Relaxed structures: amorphous Sb40As22Te38

A learned potential made each cell by melting and quenching, and DFT then relaxed it at 0 K.

A cell of the glass, with its volume free (22 As, 40 Sb and 38 Te atoms), relaxed in r2SCAN+rVV10:
100
Lattice="14.8674 0 0 0 14.8674 0 0 0 14.8674" pbc="T T T"
Te 13.567 4.056 0.143
Sb 13.915 11.705 0.26
Te 4.823 7.115 0.514
Sb 8.973 9.565 0.704
Te 1.798 0.943 0.862
Sb 2.033 6.898 0.91
Sb 7.039 4.144 1.113
Sb 11.205 5.355 1.125
Te 5.682 1.689 1.164
As 2.492 4.329 1.541
Te 8.579 13.664 1.511
As 8.595 7.173 1.748
Te 12.57 7.908 1.828
Te 1.81 10.267 1.839
As 2.324 12.866 1.845
Sb 0.108 3.252 2.497
Te 12.49 0.813 2.615
Sb 9.687 1.054 2.829
As 6.05 10.146 2.787
As 13.304 12.18 2.846
Sb 10.093 10.778 3.075
Sb 6.226 7.535 3.273
As 4.334 13.23 3.29
Sb 0.502 13.766 3.6
Sb 10.174 7.939 3.8
Sb 14.592 10.015 3.874
As 7.196 4.246 3.955
Te 3.975 2.276 4.345
Te 9.787 4.282 4.332
Sb 3.84 10.774 4.252
As 6.579 1.869 4.395
As 7.256 13.537 4.448
Te 13.751 5.147 4.474
Sb 7.705 10.917 4.756
Te 3.496 7.117 4.894
Sb 9.682 14.293 5.239
Sb 3.417 14.556 5.424
Te 0.963 11.887 5.658
Sb 12.775 2.75 5.858
Te 7.775 7.786 5.85
Sb 1.725 4.558 6.031
Te 12.512 9.014 6.24
Te 0.497 1.975 6.629
As 9.197 1.658 6.691
Sb 5.865 5.589 6.814
Te 5.017 10.846 6.842
Sb 5.989 14.024 6.779
As 6.758 1.753 6.858
Sb 10.096 5.778 6.861
Sb 3.091 8.641 7.239
Sb 10.231 10.497 7.179
Te 12.416 14.237 7.393
Te 0.609 6.336 7.949
Te 3.695 3.649 8.086
Te 11.926 3.968 8.258
Sb 13.926 10.377 8.353
Te 8.07 4.681 8.453
Te 5.204 7.508 8.796
Te 8.492 13.06 8.758
Sb 14.701 14.608 8.987
Sb 9.965 0.613 9.073
As 11.693 11.682 9.126
Te 9.376 8.738 9.226
Te 3.968 14.599 9.359
Sb 1.898 4.756 9.972
As 13.111 8.426 10.008
As 1.714 8.744 10.22
Te 5.461 10.693 10.491
Sb 2.673 11.273 10.545
Te 7.701 1.72 10.715
Te 14.138 1.906 10.736
As 11.189 9.769 10.833
Sb 6.312 13.429 10.862
Te 14.108 12.669 11.11
Sb 3.367 6.941 11.316
Sb 2.837 0.433 11.812
Sb 11.655 1.193 11.83
As 14.678 9.125 11.787
Sb 9.129 3.893 11.926
Te 12.557 5.67 11.922
As 11.676 13.326 11.942
Te 3.916 3.021 12.254
Te 6.658 5.264 12.362
Te 7.631 7.865 12.625
Te 8.357 12.045 12.642
Sb 5.093 9.214 13.221
As 1.612 6.141 13.271
As 14.279 7.172 13.259
Te 2.52 11.44 13.322
As 10.635 6.43 13.542
Te 4.74 13.922 13.539
As 6.446 1.153 13.594
Sb 8.836 14.693 13.752
Sb 0.407 14.062 13.94
Sb 1.64 3.369 14.005
Sb 11.533 8.932 14.181
As 11.648 13.104 14.419
Sb 12.791 0.633 14.588
Te 9.459 3.014 14.704
Sb 6.628 11.221 14.815

A cell of the glass, with its volume free (22 As, 40 Sb and 38 Te atoms), relaxed in r2SCAN+rVV10:
100
Lattice="14.9128 0 0 0 14.9128 0 0 0 14.9128" pbc="T T T"
Te 2.282 3.033 0.036
Sb 7.949 12.638 0.102
As 5.396 0.432 0.246
Te 7.818 7.305 0.181
Sb 7.923 3.476 0.279
Sb 12.204 7.094 0.394
Sb 2.771 0.285 0.557
Te 3.391 7.039 0.998
As 14.441 5.8 1.061
As 11.703 11.495 1.13
As 13.296 3.65 1.302
Te 11.084 14.06 1.438
Te 5.544 12.938 1.526
Sb 13.764 14.888 1.593
Sb 9.241 10.538 1.717
Sb 1.358 11.802 1.932
Te 9.724 4.565 2.101
Sb 5.795 2.25 2.248
As 14.821 9.567 2.231
As 5.948 9.741 2.606
Sb 2.012 4.049 2.933
Te 7.9 0.513 3.008
Te 11.436 7.959 3.03
Sb 7.494 7.608 3.091
As 14.515 2.749 3.236
Sb 10.272 2.066 3.313
Sb 5.461 5.585 3.298
Sb 3.512 8.997 3.39
Sb 12.765 10.696 3.509
Sb 14.11 6.895 3.694
Te 3.284 1.687 3.918
Te 14.228 13.343 3.898
Te 9.227 11.867 4.196
Te 13.236 4.418 4.857
Sb 6.617 11.072 4.89
As 4.193 7.059 5.137
Te 3.556 13.333 5.174
Te 1.797 5.848 5.312
Te 6.855 4.302 5.352
Sb 10.082 3.277 6.008
Sb 3.487 10.684 6.132
Te 6.967 8.581 6.167
Sb 5.87 0.73 6.434
Te 13.198 8.008 6.513
As 0.846 11.037 6.506
Sb 1.035 13.725 6.531
Sb 4.277 3.18 6.716
Sb 10.152 7.936 6.73
Te 12.234 1.712 6.97
Sb 9.891 14.422 7.232
Te 12.739 12.575 7.4
Te 8.196 1.825 7.762
Te 1.522 2.417 7.849
Te 7.895 12.425 7.995
Sb 13.407 5.62 8.283
Sb 1.516 5.141 8.435
Sb 6.437 6.371 8.444
Te 3.778 7.8 8.43
Te 9.889 5.689 8.455
As 4.935 10.244 8.519
Sb 5.36 13.601 8.467
As 0.87 10.06 8.74
Te 9.863 9.672 8.957
Sb 13.06 10.112 9.017
Te 1.957 13.987 9.286
Sb 13.356 14.581 9.303
Te 5.216 4.019 9.383
As 10.767 0.17 9.694
Te 13.536 3.1 10.298
As 1.547 11.689 10.467
Sb 10.72 2.838 10.649
Te 13.385 7.412 10.576
As 3.785 10.73 10.711
Te 6.869 8.025 10.789
Sb 10.457 7.577 10.871
As 6.064 14.513 10.875
Sb 3.946 1.256 11.06
Sb 2.741 7.985 11.304
Te 1.885 5.022 11.449
As 13.315 10.934 11.603
As 13.029 13.389 11.804
As 10.608 13.749 11.827
As 7.659 2.417 11.976
As 5.036 7.018 12.364
Sb 4.926 12.605 12.386
Sb 14.158 4.757 12.552
Te 11.063 10.03 12.621
Te 2.157 14.666 12.723
Te 7.246 10.936 12.798
As 8.155 4.762 12.864
Te 10.781 4.911 12.886
Sb 11.116 1.237 13.044
Te 5.267 2.882 13.028
As 8.61 1.205 13.935
Sb 1.448 8.218 14.115
Sb 14.523 2.344 14.233
Sb 5.474 8.781 14.429
Te 2.688 10.719 14.354
Sb 13.691 9.469 14.699
Te 14.759 12.901 14.743

A cell of the glass, with its volume free (22 As, 40 Sb and 38 Te atoms), relaxed in r2SCAN+rVV10:
100
Lattice="14.8079 0 0 0 14.8079 0 0 0 14.8079" pbc="T T T"
Sb 1.729 1.807 0.138
Te 10.07 1.071 0.206
Sb 12.901 3.368 0.213
Sb 9.921 8.056 0.328
As 12.657 10.619 0.366
As 4.878 6.989 0.616
Te 3.536 13.353 0.599
As 12.537 8.209 0.916
Te 7.573 3.855 1.084
Te 0.276 11.1 1.351
Sb 2.974 5.481 1.824
Sb 6.83 10.736 1.776
As 4.145 11.175 1.879
Sb 6.659 14.677 1.89
Sb 0.719 7.268 2.264
Te 14.567 2.82 2.421
Te 10.713 12.662 2.403
As 5.759 8.244 2.556
Sb 12.689 0.038 2.653
As 4.384 1.019 2.695
As 9.228 8.904 2.815
As 7.788 6.849 2.904
Sb 0.489 13.504 3.06
As 8.514 1.316 3.241
Te 10.741 4.378 3.423
Sb 5.193 3.493 3.515
As 2.012 9.269 3.498
Sb 11.718 8.058 3.567
As 12.702 10.465 4.295
Sb 4.205 12.07 4.459
Sb 9.425 13.939 4.587
Te 7.01 11.748 4.708
Te 14.355 6.314 4.778
Te 3.876 7.897 4.885
As 4.35 14.757 4.91
Sb 12.849 3.347 5.049
Sb 1.797 0.879 5.074
As 6.999 6.05 5.128
Te 2.866 3.507 5.176
Te 7.132 2.259 5.294
Te 11.893 0.572 5.496
Sb 0.143 9.487 5.491
Te 0.583 12.429 5.69
Sb 9.232 4.677 5.938
Te 11.235 10.799 6.526
Te 10.152 7.439 6.744
Te 7.425 8.041 6.772
Te 0.14 1.699 7.32
Te 0.929 5.518 7.315
Te 2.657 7.78 7.544
Sb 6.428 12.853 7.661
Te 8.39 0.367 7.898
Te 12.034 3.91 7.928
Sb 13.035 6.551 7.947
Te 4.759 2.656 8.14
Te 4.294 10.417 8.072
Sb 3.313 0.131 8.228
Sb 12.922 12.199 8.424
Te 7.994 4.108 8.776
Te 0.041 10.182 8.913
Te 8.249 11.089 8.867
Sb 2.12 12.14 9.338
Sb 5.979 5.785 9.779
Sb 9.849 13.45 9.81
Sb 6.566 1.418 9.929
As 5.151 13.901 9.861
Sb 1.455 1.409 9.991
Sb 10.066 5.808 10.379
Te 1.952 4.989 10.473
As 13.708 7.192 10.484
Te 14.746 13.877 10.707
Sb 5.223 10.31 10.754
Te 7.931 7.526 10.947
Sb 1.974 7.899 11.002
As 11.897 11.755 11.046
As 10.333 9.843 11.162
Te 11.42 1.023 11.254
Sb 14.063 4.679 11.365
As 4.516 7.887 11.769
As 2.918 11.382 11.782
Te 8.093 13.587 11.968
Sb 11.662 7.692 12.093
Te 5.613 4.229 12.173
Te 3.287 1.038 12.455
Sb 8.821 1.669 12.513
Sb 13.754 10.473 12.645
Sb 4.596 13.307 12.657
Te 9.934 4.515 12.933
Sb 0.617 12.756 13.401
Sb 11.302 13.89 13.396
As 14.297 1.64 13.487
Sb 7.393 5.827 13.711
Te 6.868 10.139 13.706
Sb 9.661 10.602 13.709
Te 1.19 8.199 13.792
As 14.435 5.358 13.939
Sb 2.177 4.525 14.013
Sb 3.869 9.078 14.083
Te 6.259 1.735 14.553
As 13.642 14.39 14.622

A cell of the glass, with its volume free (22 As, 40 Sb and 38 Te atoms), relaxed in r2SCAN+rVV10:
100
Lattice="14.8652 0 0 0 14.8652 0 0 0 14.8652" pbc="T T T"
As 5.989 6.206 0.191
Sb 1.087 1.041 0.584
Te 11.009 8.217 0.775
Sb 1.815 4.857 1.024
Sb 4.31 8.213 0.953
Sb 13.984 9.536 1.443
Te 11.835 0.801 1.793
As 6.404 11.279 1.848
Te 1.398 11.209 1.903
Te 11.896 11.489 1.966
As 6.253 1.401 2.264
As 8.565 2.333 2.373
Te 8.302 12.954 2.539
Te 2.413 2.501 2.646
Sb 5.312 3.914 2.754
Te 6.724 8.817 2.834
Te 14.215 5.581 2.958
Sb 9.489 7.725 2.962
Te 3.308 6.635 3.128
Sb 13.341 13.662 3.211
Sb 4.147 13.579 3.314
Sb 11.955 3.947 3.397
As 7.959 4.491 3.432
As 5.607 0.653 4.521
Te 1.817 14.212 4.68
Te 10.005 9.879 4.784
As 12.895 2.142 5.197
Te 4.896 11.555 5.194
Sb 7.461 13.694 5.18
Te 9.701 0.768 5.284
Te 11.026 5.825 5.264
Te 1.937 9.311 5.256
Sb 0.66 2.546 5.46
Sb 14.005 8.795 5.467
Sb 11.566 13.076 5.542
Sb 7.535 3.086 5.629
Sb 0.515 5.448 5.553
Te 14.023 11.553 5.575
Te 4.62 4.037 5.697
As 7.603 6.67 5.685
Sb 4.873 6.902 5.931
Sb 2.286 11.89 6.511
As 9.035 8.455 6.794
Sb 12.987 5.548 7.231
As 8.243 4.968 7.389
As 12.76 2.957 7.505
As 7.059 9.723 7.485
Te 12.893 14.422 7.731
Te 3.244 0.617 8.014
Sb 9.79 0.277 8.211
Te 6.95 0.962 8.207
As 7.756 11.955 8.28
Sb 0.801 2.063 8.38
Sb 14.283 8.185 8.385
Te 10.856 10.75 8.499
Te 2.042 4.64 8.663
Te 4.069 10.325 8.735
As 5.403 12.714 8.838
Sb 10.452 3.043 8.919
Sb 6.139 4.131 8.93
Te 5.165 6.866 8.998
Te 0.104 10.908 9.006
As 7.146 8.524 9.646
Sb 9.413 6.895 9.791
Sb 11.878 8.644 10.01
Sb 12.519 12.599 10.106
Sb 3.645 1.018 10.779
Sb 2.203 10.47 10.843
Sb 8.266 11.552 10.869
Te 12.445 2.648 10.966
Sb 14.634 5.731 10.977
Sb 6.577 0.65 11.052
As 5.916 12.863 11.22
As 2.363 13.303 11.242
Te 9.945 13.861 11.215
Te 7.63 3.912 11.286
Sb 3.487 4.223 11.276
Sb 2.309 7.088 11.537
Te 14.843 14.186 11.712
Sb 0.818 3.142 11.917
Sb 11.011 4.981 12.208
Sb 6.4 6.986 12.526
Te 9.158 7.609 12.642
Te 11.871 10.799 12.695
Te 5.515 9.717 13.016
As 10.578 1.437 13.1
Te 13.19 6.432 13.353
Sb 14.547 10.28 13.53
Sb 3.046 12.623 13.754
Te 8.164 0.559 14.112
As 12.431 0.092 14.221
Te 1.799 7.537 14.237
Te 7.569 11.021 14.336
Te 3.634 0.457 14.361
As 0.069 3.294 14.415
Te 4.357 4.209 14.396
Sb 10.796 12.818 14.393
As 10.746 3.523 14.467
As 0.519 12.607 14.641
Sb 8.102 3.297 14.792

A cell of the glass, with its volume free (22 As, 40 Sb and 38 Te atoms), relaxed in r2SCAN+rVV10:
100
Lattice="14.757 0 0 0 14.757 0 0 0 14.757" pbc="T T T"
As 6.402 1.786 0.25
Te 5.371 8.276 0.385
As 9.459 8.91 0.448
Te 2.597 2.796 0.604
Te 8.788 4.891 0.569
Te 1.398 6.893 0.571
Te 12.59 0.619 0.737
Te 4.161 13.262 0.665
Te 13.375 4.401 1.031
Sb 5.075 3.951 1.142
Sb 8.017 11.121 1.197
As 0.233 12.877 1.173
Sb 0.885 10.261 1.524
Sb 11.915 8.569 1.569
Sb 8.573 0.722 1.692
Sb 2.492 0.39 2.249
Sb 8.233 7.169 2.166
Sb 10.83 3.882 2.323
Sb 4.163 10.18 2.648
As 11.652 12.344 2.851
Te 6.698 13.992 3.197
Te 14.401 1.654 3.429
As 10.666 14.498 3.592
As 14.154 9.762 3.733
Te 9.598 10.809 3.707
Te 10.498 6.295 3.767
As 2.814 8.194 3.783
Te 5.235 3.401 3.918
Sb 1.915 4.748 3.964
Te 14.185 6.14 4.057
Te 2.648 12.528 4.132
As 13.717 12.139 4.167
As 3.947 1.16 4.37
Sb 6.363 10.387 4.649
As 4.634 6.932 4.819
Sb 8.686 3.15 4.996
Sb 8.778 13.332 5.2
Sb 12.599 0.613 5.332
Sb 1.658 2.264 5.467
Sb 1.42 9.842 5.634
Te 11.425 3.259 5.888
Sb 4.879 12.644 5.921
As 2.805 6.002 6.183
Te 7.614 5.434 6.301
Te 11.896 8.658 6.389
Te 5.727 8.481 6.64
Te 7.871 1.07 6.813
Sb 13.757 6.601 6.793
Sb 13.757 11.387 6.825
Te 0.477 13.914 6.947
Te 11.005 12.865 7.371
Te 3.63 3.876 7.493
As 1.187 7.942 7.622
As 3.678 11.015 7.687
Sb 10.046 5.811 7.976
Te 3.796 0.342 8.14
As 7.155 12.513 8.171
Sb 10.375 0.894 8.329
Te 14.289 3.245 8.403
Sb 6.281 4.02 8.849
Sb 13.859 0.508 9.089
Sb 2.435 12.858 9.244
Te 8.666 7.991 9.261
As 5.591 10.928 9.318
Te 0.064 9.694 9.446
Sb 11.986 9.151 9.511
Sb 9.335 11.843 9.572
Sb 6.153 14.509 9.724
Te 9.261 3.696 9.774
Sb 5.968 6.799 9.923
Te 12.568 6.39 10.092
As 1.425 3.294 10.295
As 1.214 0.813 10.74
Te 9.877 14.341 10.819
Sb 3.399 9.493 10.927
As 4.626 12.564 10.965
Te 2.893 6.68 11.173
Te 5.055 2.791 11.29
Sb 12.563 2.621 11.681
Sb 10.74 5.309 11.98
Te 13.706 13.169 12.006
Te 11.435 10.072 12.206
Te 0.111 4.158 12.433
Sb 9.177 8.128 12.383
Te 7.739 10.723 12.425
Te 6.807 6.09 12.476
Sb 7.512 2.254 12.612
As 7.06 14.294 12.714
As 14.504 0.815 12.76
Sb 14.551 7.686 13.145
Te 1.811 10.3 13.137
Sb 4.973 10.524 13.172
Sb 1.547 13.21 13.602
As 4.898 0.347 13.696
Sb 3.788 6.182 13.84
Te 10.758 1.952 13.858
Sb 12.215 6.46 14.337
Sb 9.111 13.447 14.439
As 13.579 9.811 14.564
Sb 12.518 12.602 14.735

A cell of the glass, with its volume free (22 As, 40 Sb and 38 Te atoms), relaxed in r2SCAN+rVV10:
100
Lattice="14.7879 0 0 0 14.7879 0 0 0 14.7879" pbc="T T T"
Te 9.864 9.812 0.034
Sb 7.555 2.491 0.472
Sb 8.775 12.646 0.507
Sb 10.338 6.587 0.594
Sb 12.804 12.326 0.843
As 3.479 3.182 0.941
Te 5.891 6.417 1.447
Sb 2.713 0.636 1.491
Te 1.88 7.222 1.528
Te 2.22 11.333 1.474
Te 13.147 9.542 1.578
As 7.444 0.115 1.705
Sb 13.636 2.745 1.705
Sb 6.268 11.524 1.822
Sb 4.192 9.286 1.853
As 14.749 13.44 2.377
Te 10.273 12.437 2.929
Sb 5.268 3.6 2.951
Sb 8.921 5.86 3.062
As 5.628 13.818 3.138
Te 12.96 0.469 3.175
Te 13.472 6.504 3.201
Sb 8.071 8.7 3.245
Te 1.069 3.71 3.402
Sb 9.122 0.375 3.757
Sb 0.076 9.001 3.923
Sb 1.69 1.049 4.171
As 3.952 5.572 4.267
Te 14.193 12.036 4.599
Te 11.626 3.239 4.657
Sb 3.907 9.049 4.749
Te 10.471 9.336 4.67
Te 4.323 1.652 4.939
As 7.375 13.449 4.878
Sb 10.975 6.549 5.037
Te 7.738 2.663 5.347
Te 3.958 11.873 5.31
Sb 14.189 4.795 5.546
Sb 6.405 5.975 5.516
As 6.485 8.668 5.451
As 3.237 4.497 6.408
Te 13.544 9.042 6.429
Sb 1.465 12.421 6.587
Sb 12.456 1.363 6.687
Te 1.523 6.497 6.723
Sb 6.836 0.441 6.834
Sb 9.65 12.48 6.816
Te 0.27 2.26 7.333
Te 9.005 6.156 7.399
As 1.206 9.802 7.418
As 9.366 0.173 7.831
As 5.012 5.546 7.812
Sb 8.595 8.889 7.867
Sb 10.786 3.227 8.114
As 6.018 3.367 8.433
Te 7.299 12.085 8.47
Te 12.585 5.41 8.597
Te 4.015 9.228 8.788
Sb 11.453 9.044 8.888
As 11.25 11.735 8.861
Te 13.471 13.134 8.924
As 3.947 2.193 9.082
Sb 0.312 4.385 9.438
Te 4.291 12.868 9.485
Sb 0.042 10.202 9.841
As 8.357 14.083 9.927
Sb 6.984 7.838 10.047
As 0.504 7.405 10.241
As 5.134 0.403 10.412
Sb 3.217 7.214 10.521
Te 1.012 14.733 10.658
Te 11.007 2.159 10.768
Te 7.145 3.696 10.792
Sb 2.561 11.113 11.106
As 3.137 3.306 11.151
Sb 10.08 12.396 11.179
Te 9.408 6.742 11.283
Te 11.056 8.973 11.7
Te 7.13 10.122 11.665
Sb 14.147 2.919 11.829
Sb 12.402 14.001 11.757
Sb 11.875 4.633 11.981
Sb 3.273 0.83 12.297
As 5.108 4.311 12.365
As 1.327 12.992 12.612
Te 14.262 7.058 12.665
Sb 8.475 1.077 12.849
Te 6.817 13.518 12.791
Sb 13.817 11.645 12.862
Te 3.601 8.673 12.989
Te 0.729 4.743 13.616
Sb 7.862 6.465 13.856
As 5.142 2.408 14.03
As 7.41 9.144 14.091
Te 10.756 0 14.247
Sb 3.666 6.081 14.406
Te 4.736 12.576 14.483
Te 10.853 3.856 14.576
Sb 0.84 9.394 14.606
Te 0.397 1.104 14.711
